Relaxed crystal structures

BaRh2GeSi (I4mm), relaxed in r2SCAN:
{"group": "I4mm", "cell": {"a": 4.142, "c": 12.241}, "sites": [["Ba", "2a", 0, 0, 0], ["Si", "2a", 0, 0, 0.3438], ["Ge", "2a", 0, 0, 0.6483], ["Rh", "4b", 0, 0.5, 0.2543]]}

BaRu2As2 (I4/mmm), no spin, relaxed in r2SCAN:
{"group": "I4/mmm", "cell": {"a": 4.163, "c": 12.391}, "sites": [["Ba", "2a", 0, 0, 0], ["Ru", "4d", 0, 0.5, 0.25], ["As", "4e", 0, 0, 0.3491]]}

BaIr2GeSi (I4mm), relaxed in r2SCAN:
{"group": "I4mm", "cell": {"a": 4.153, "c": 12.126}, "sites": [["Ba", "2a", 0, 0, 0], ["Si", "2a", 0, 0, 0.3459], ["Ge", "2a", 0, 0, 0.6447], ["Ir", "4b", 0, 0.5, 0.2541]]}

BaRu2Sb2 (I4/mmm), no spin, relaxed in r2SCAN:
{"group": "I4/mmm", "cell": {"a": 4.466, "c": 12.35}, "sites": [["Ba", "2a", 0, 0, 0], ["Ru", "4d", 0, 0.5, 0.25], ["Sb", "4e", 0, 0, 0.3547]]}

BaCo2GeSi (I4mm), relaxed in r2SCAN:
{"group": "I4mm", "cell": {"a": 3.939, "c": 12.325}, "sites": [["Ba", "2a", 0, 0, 0], ["Si", "2a", 0, 0, 0.3381], ["Ge", "2a", 0, 0, 0.6571], ["Co", "4b", 0, 0.5, 0.2548]]}

BaRu2GeAs (I4mm), relaxed in r2SCAN:
{"group": "I4mm", "cell": {"a": 4.276, "c": 11.589}, "sites": [["Ba", "2a", 0, 0, 0], ["As", "2a", 0, 0, 0.3502], ["Ge", "2a", 0, 0, 0.655], ["Ru", "4b", 0, 0.5, 0.2536]]}

BaRu2SiAs (I4mm), relaxed in r2SCAN:
{"group": "I4mm", "cell": {"a": 4.233, "c": 11.617}, "sites": [["Ba", "2a", 0, 0, 0], ["As", "2a", 0, 0, 0.3507], ["Si", "2a", 0, 0, 0.6629], ["Ru", "4b", 0, 0.5, 0.2497]]}
